Relaxed surfaces of BeB3GaO7 (C2221)

Miller indices refer to the conventional cell with roughly a = 10.9 Å, b = 6.5 Å, c = 5.2 Å. A slab's termination, or an adsorbate's site, needn't be the most stable one. Unless it was free, the lattice is the bulk crystal's, which may come from another functional.

A (110) slab (12 B, 4 Be, 4 Ga and 28 O atoms), relaxed in r2SCAN:
48
Lattice="5.1878 0 0 0 6.3335 0 0 0 24.4142" pbc="T T F"
O 1.309 6.057 6.991
B 1.273 4.734 7.308
O 0.031 4.168 7.487
O 2.45 4.073 7.629
O 3.789 2.032 7.811
O 1.373 1.893 8.014
B 1.387 0.456 8.224
Be 5.126 2.651 8.216
Ga 3.921 5.379 8.202
B 2.645 2.593 8.273
O 2.544 0.001 8.984
O 0.162 0.018 9.101
O 2.707 2.916 9.795
O 5.105 3.056 9.83
B 3.948 2.57 10.533
Be 2.595 0.267 10.563
B 5.183 0.278 10.581
O 3.982 1.096 10.797
Ga 1.298 3.829 10.868
O 1.206 0.925 11.097
O 2.644 5.135 11.193
O 5.039 5.27 11.225
O 3.905 3.243 11.891
B 3.823 4.739 11.89
B 1.229 1.372 12.525
O 1.311 2.869 12.524
O 2.445 0.842 13.19
O 0.05 0.977 13.221
O 3.8 5.186 13.317
Ga 3.892 2.282 13.546
O 1.388 5.015 13.618
B 2.589 5.834 13.833
B 1.354 3.541 13.881
Be 0.001 5.844 13.851
O 2.512 3.056 14.585
O 0.113 3.195 14.619
O 2.756 6.093 15.314
O 5.138 6.111 15.431
B 0.051 3.518 16.142
Ga 1.327 0.732 16.212
Be 2.532 3.46 16.198
B 3.981 5.656 16.19
O 3.967 4.218 16.4
O 1.195 4.08 16.603
O 5.044 2.038 16.785
O 2.625 1.943 16.927
B 3.867 1.377 17.106
O 3.903 0.054 17.423

A (110) slab (12 B, 4 Be, 4 Ga and 28 O atoms), relaxed in r2SCAN:
48
Lattice="5.1878 0 0 0 6.3335 0 0 0 24.3393" pbc="T T F"
O 2.744 5.794 6.963
O 5.143 6.072 6.969
B 3.973 5.687 7.539
Ga 1.416 0.314 7.835
O 3.999 4.009 7.914
Be 2.598 3.306 8.031
B 5.118 3.29 8.212
O 2.635 1.798 8.28
O 1.181 3.933 8.341
O 5.051 1.955 8.439
B 3.807 1.383 9.033
O 3.913 6.272 9.077
O 1.305 5.918 9.711
B 1.241 4.47 9.796
O 2.456 3.905 10.408
O 0.033 4.032 10.421
O 3.78 1.909 10.464
Ga 3.899 5.374 10.715
O 1.37 1.754 10.77
B 1.361 0.291 11.018
B 2.585 2.526 11.036
Be 5.168 2.55 11.05
O 2.529 6.188 11.718
O 0.143 6.255 11.82
O 2.736 2.69 12.519
O 5.123 2.757 12.622
Be 2.574 0.061 13.289
B 5.179 0.085 13.304
B 3.955 2.32 13.321
O 3.964 0.857 13.57
Ga 1.305 3.571 13.624
O 1.186 0.702 13.875
O 2.627 4.913 13.918
O 5.05 5.04 13.931
B 3.835 4.475 14.543
O 3.899 3.027 14.628
B 1.214 1.228 15.306
O 1.319 2.673 15.262
O 2.457 0.656 15.9
O 3.775 5.012 15.998
O 0.041 0.813 16.059
B 2.524 5.655 16.127
Be 0.004 5.639 16.309
O 1.405 4.936 16.426
Ga 4.01 2.297 16.504
B 1.379 3.258 16.8
O 2.549 2.873 17.37
O 0.15 3.151 17.376

A (100) slab (12 B, 4 Be, 4 Ga and 28 O atoms), relaxed in r2SCAN:
48
Lattice="5.1878 0 0 0 6.4436 0 0 0 25.5058" pbc="T T F"
O 3.85 0.03 6.678
O 1.338 6.413 6.678
B 2.594 0 6.839
Be 0 0 7.488
O 0.115 1.325 8.632
O 2.545 1.515 8.603
O 2.643 4.929 8.603
O 5.073 5.119 8.632
B 1.323 1.872 8.985
B 3.865 4.571 8.985
Ga 3.892 1.693 9.924
Ga 1.296 4.751 9.924
O 1.235 2.845 10.059
O 3.952 3.598 10.059
O 2.548 1.285 11.256
B 1.361 2.076 11.342
B 3.827 4.368 11.342
O 2.64 5.159 11.256
O 0.149 1.201 11.359
O 5.039 5.243 11.359
B 0 0 12.232
Be 2.594 0 12.192
O 1.378 3.045 12.453
O 3.81 3.399 12.453
O 3.972 0.177 13.053
O 1.216 6.267 13.053
Be 0 3.222 13.314
B 2.594 3.222 13.274
O 2.743 2.021 14.147
O 2.445 4.423 14.147
B 3.955 1.146 14.164
O 5.142 1.937 14.249
O 0.046 4.506 14.249
B 1.233 5.298 14.164
O 3.829 0.376 15.447
O 1.358 6.067 15.447
Ga 1.298 1.529 15.582
Ga 3.89 4.914 15.582
B 3.917 1.35 16.521
B 1.271 5.094 16.521
O 5.139 1.707 16.903
O 2.709 1.897 16.874
O 2.479 4.546 16.874
O 0.049 4.736 16.903
Be 2.594 3.222 18.018
B 0 3.222 18.666
O 1.256 3.192 18.828
O 3.932 3.252 18.828

A (311) slab (24 B, 8 Be, 8 Ga and 56 O atoms), relaxed in r2SCAN with the first 39 atoms held:
96
Lattice="8.1869 0 0 0.7516 8.2382 0 0 0 24.3627" pbc="T T F"
O 6.552 4.456 10.117
B 7.041 5.85 10.324
O 2.778 3.794 10.456
B 6.943 0.902 10.641
Be 4.413 6.131 10.595
O 5.92 6.73 10.753
O 3.308 7.259 10.798
Ga 1.134 2.675 10.909
Ga 1.464 6.889 10.86
O 7.316 2.306 10.977
B 3.007 0.348 11.059
O 4.971 2.928 11.102
B 6.351 3.434 11.198
O 8.119 5.869 11.255
B 3.829 3.789 11.514
O 1.887 1.109 11.711
O 4.245 5.119 11.812
O 6.573 0.158 11.876
B 6.078 7.613 11.922
O 4.173 0.332 11.988
O 0.998 3.847 12.375
O 6.643 4.04 12.509
Be 8.016 4.916 12.525
O 3.247 3.183 12.76
O 1.653 7.423 12.82
B 1.389 0.579 13.026
O 6.066 6.761 13.158
Be 6.948 0.86 13.297
B 2.044 3.869 13.344
O 0.268 1.459 13.456
O 5.844 1.988 13.501
Ga 4 1.618 13.562
Ga 4.421 5.642 13.611
O 2.416 5.273 13.679
B 6.294 3.315 13.761
O 8.258 5.895 13.804
B 1.452 6.401 13.9
O 2.468 0.598 13.957
B 7.116 6.756 14.216
O 3.354 6.504 6.671
O 5.616 5.74 7.021
O 0.695 6.386 7.067
B 4.572 6.625 7.146
Be 2.077 6.979 7.319
O 2.986 1.684 7.435
O 7.573 0.752 7.751
B 3.435 2.858 7.886
O 7.898 4.31 7.853
B 8.201 5.661 7.916
O 4.915 7.85 7.899
Be 0.939 3.419 8.119
O 2.536 3.906 8.052
B 2.979 0.579 8.347
Ga 6.83 8.081 8.252
O 2.389 8.234 8.317
O 4.743 2.905 8.372
Ga 5.716 4.52 8.361
B 0.417 0.816 8.712
O 7.376 6.36 8.946
O 0.858 2.203 9.074
B 2.818 4.805 9.29
O 4.153 5.338 9.263
O 1.748 5.68 9.421
O 5.853 0.917 9.748
O 3.346 1.052 9.77
Be 4.706 1.956 9.788
O 8.126 0.221 10.079
O 5.208 4.076 14.497
O 7.514 8.086 14.509
B 0.433 2.384 14.567
O 1.652 3.17 14.648
O 7.481 3.283 14.673
O 4.329 6.79 15.096
O 1.745 7.048 15.159
Be 3.132 7.785 15.155
O 6.609 6.19 15.529
O 4.208 2.138 15.623
O 0.475 1.468 15.929
B 4.78 3.536 15.883
Ga 8.543 8.034 16.004
Ga 7.211 4.504 16.146
B 5.364 6.825 16.148
Be 2.019 3.791 16.243
B 4.022 0.947 16.313
O 3.568 4.371 16.306
O 4.95 0.003 16.46
O 2.647 0.545 16.495
B 1.697 1.585 16.666
O 0.783 4.839 16.676
O 5.831 3.553 16.792
B 3.71 5.494 17.141
O 1.988 2.659 17.316
B 1.259 6 17.318
O 4.909 6.111 17.291
O 8.642 7.082 17.521
O 2.575 5.992 17.725

A (210) slab (30 B, 10 Be, 10 Ga and 70 O atoms), relaxed in r2SCAN:
120
Lattice="5.1878 0 0 0 16.8823 0 0 0 25.0722" pbc="T T F"
O 3.752 13.711 6.906
O 1.342 13.441 7.022
B 1.325 12.018 7.223
O 2.421 11.303 7.33
O 0.01 15.758 7.378
B 1.245 16.355 7.401
B 2.612 14.035 7.488
Be 5.084 14.052 7.503
O 2.415 15.63 7.461
O 1.289 0.821 7.584
O 0.107 11.503 7.585
Ga 3.913 16.604 8.468
Be 2.575 10.959 8.799
B 5.119 11.134 8.911
B 1.391 1.036 8.993
O 2.607 9.226 8.956
O 4.897 9.593 9.041
O 3.855 2.631 9.146
O 2.653 13.776 9.108
O 4.279 7.403 9.243
Ga 1.028 8.385 9.156
O 5.062 13.858 9.182
O 1.427 2.463 9.299
O 2.552 0.346 9.542
O 3.9 11.705 9.479
O 0.142 4.758 9.579
B 1.378 5.277 9.567
B 3.798 8.736 9.553
O 0.173 0.334 9.665
O 2.566 4.641 9.662
O 1.506 6.679 9.736
O 1.189 11.347 9.721
B 3.881 13.183 9.672
B 2.718 2.952 9.796
Be 5.181 3.077 9.766
Ga 3.957 5.927 10.337
Ga 1.275 14.237 10.413
Be 2.597 0.045 11.122
B 0.007 0.05 11.138
O 3.776 8.781 11.091
B 1.208 11.369 11.183
O 3.886 13.354 11.2
O 2.631 15.348 11.21
O 2.742 2.769 11.298
B 1.423 6.939 11.26
O 1.356 8.462 11.263
O 5.039 15.459 11.267
O 5.139 2.874 11.395
O 3.991 0.733 11.631
O 2.616 6.379 11.72
O 2.409 10.632 11.692
O 0.019 10.771 11.734
O 1.303 12.773 11.677
B 3.814 14.747 11.715
O 0.191 6.338 11.799
B 2.61 9.221 11.813
Be 5.156 9.222 11.842
O 1.213 0.481 11.858
B 3.971 2.194 11.894
Ga 3.91 11.945 12.45
Ga 1.316 3.208 12.622
Be 2.562 5.93 13.23
B 1.378 12.958 13.178
O 3.807 14.671 13.215
O 2.613 4.381 13.338
B 0.017 5.932 13.259
O 2.785 8.814 13.274
B 1.22 0.405 13.357
O 3.897 2.38 13.395
O 5.003 4.521 13.38
O 0.022 8.773 13.352
O 1.397 14.42 13.441
O 2.545 12.279 13.677
O 3.95 6.691 13.809
B 4.017 8.214 13.813
O 0.148 12.384 13.774
O 2.445 16.576 13.805
O 1.292 1.799 13.872
B 3.802 3.784 13.89
B 2.601 15.102 13.934
O 0.037 16.687 13.862
O 1.182 6.371 13.982
Be 0.004 15.108 13.95
Ga 3.869 0.916 14.66
Ga 1.363 9.225 14.735
O 4.1 8.474 15.337
Be 2.587 12.076 15.306
B 0.124 12.2 15.276
B 1.287 1.97 15.4
O 3.783 3.806 15.351
O 5.16 10.512 15.41
O 2.767 14.818 15.407
B 1.204 6.417 15.519
B 3.972 9.876 15.505
O 2.736 10.395 15.494
O 5.146 14.807 15.53
O 1.306 3.448 15.594
O 1.685 7.75 15.829
O 4.021 12.689 15.773
O 2.468 1.295 15.891
Ga 3.622 6.767 15.916
O 1.261 12.521 15.927
O 0.06 1.377 15.964
O 2.303 5.56 16.032
O 0.013 5.926 16.116
B 3.985 14.116 16.079
B 2.526 4.018 16.162
Be 5.169 4.194 16.273
Ga 1.319 15.431 16.605
O 2.701 3.649 17.487
O 3.883 14.332 17.489
B 0.018 1.118 17.584
Be 2.49 1.101 17.569
O 5.008 16.405 17.611
O 5.014 3.85 17.743
B 3.839 15.68 17.671
O 2.604 16.277 17.695
B 3.919 3.134 17.849
O 3.936 1.712 18.05
O 1.158 1.442 18.166

A (100) slab (24 B, 8 Be, 8 Ga and 56 O atoms), relaxed in r2SCAN with the first 32 atoms held:
96
Lattice="6.4436 0 0 0 10.3755 0 0 0 24.8456" pbc="T T F"
B 4.372 1.231 11.146
O 5.234 2.445 11.059
O 1.21 2.743 11.059
B 2.071 3.957 11.146
B 4.372 6.418 11.146
O 5.234 7.632 11.059
O 1.21 7.931 11.059
B 2.071 9.145 11.146
O 5.172 0.051 11.171
O 1.272 5.137 11.171
O 5.172 5.239 11.171
O 1.272 10.324 11.171
Ga 1.669 1.297 12.423
O 3.582 1.297 12.423
O 2.861 3.891 12.423
Ga 4.774 3.891 12.423
Ga 1.669 6.485 12.423
O 3.582 6.485 12.423
O 2.861 9.079 12.423
Ga 4.774 9.079 12.423
B 4.372 1.363 13.7
O 5.172 2.543 13.675
O 1.272 2.645 13.675
B 2.071 3.825 13.7
B 4.372 6.551 13.7
O 5.172 7.73 13.675
O 1.272 7.833 13.675
B 2.071 9.012 13.7
O 5.234 0.149 13.787
O 1.21 5.039 13.787
O 5.234 5.337 13.787
O 1.21 10.226 13.787
O 0.505 6.246 6.76
O 5.938 9.317 6.76
B 1.581 6.373 7.595
B 4.863 9.19 7.595
Ga 5.534 6.468 7.818
Ga 0.91 9.095 7.818
O 2.024 7.668 7.929
O 4.419 7.896 7.929
O 1.884 2.511 8.174
O 4.56 2.677 8.174
O 2.224 5.34 8.152
O 4.22 10.223 8.152
O 1.896 0.18 8.329
O 4.548 5.008 8.329
B 1.279 1.44 8.549
B 5.165 3.748 8.549
Be 3.222 2.594 8.956
Be 3.222 7.782 9.056
B 3.201 5.199 9.153
B 3.242 10.364 9.153
O 0.151 1.377 9.389
O 6.292 3.811 9.389
O 0.05 6.576 9.425
O 6.393 8.987 9.425
O 3.446 6.432 9.949
O 2.997 9.131 9.949
O 3.424 1.191 9.98
O 3.02 3.997 9.98
B 0 2.594 10.213
Be 0.019 5.214 10.238
B 0 7.782 10.215
Be 6.425 10.35 10.238
B 0.003 0.038 14.643
Be 0 2.594 14.589
B 6.44 5.15 14.643
Be 0 7.782 14.614
O 3.412 6.531 14.819
O 3.032 9.032 14.819
O 3.447 1.384 14.924
O 2.996 3.803 14.924
O 0.037 1.24 15.418
O 6.407 3.947 15.418
O 0.162 6.398 15.478
O 6.282 9.165 15.478
B 3.222 2.594 15.722
B 3.222 7.782 15.657
Be 3.283 5.215 15.8
Be 3.161 10.348 15.8
B 1.309 6.5 16.281
B 5.135 9.063 16.281
O 1.999 7.629 16.403
O 4.444 7.935 16.403
O 2.07 2.456 16.71
O 4.374 2.732 16.71
O 1.863 5.36 16.786
O 4.581 10.203 16.786
O 2.13 0.082 16.898
O 4.314 5.105 16.898
Ga 5.548 1.324 17.056
Ga 0.896 3.864 17.056
B 1.59 1.191 17.284
B 4.854 3.996 17.284
O 0.529 1.366 18.13
O 5.915 3.821 18.13
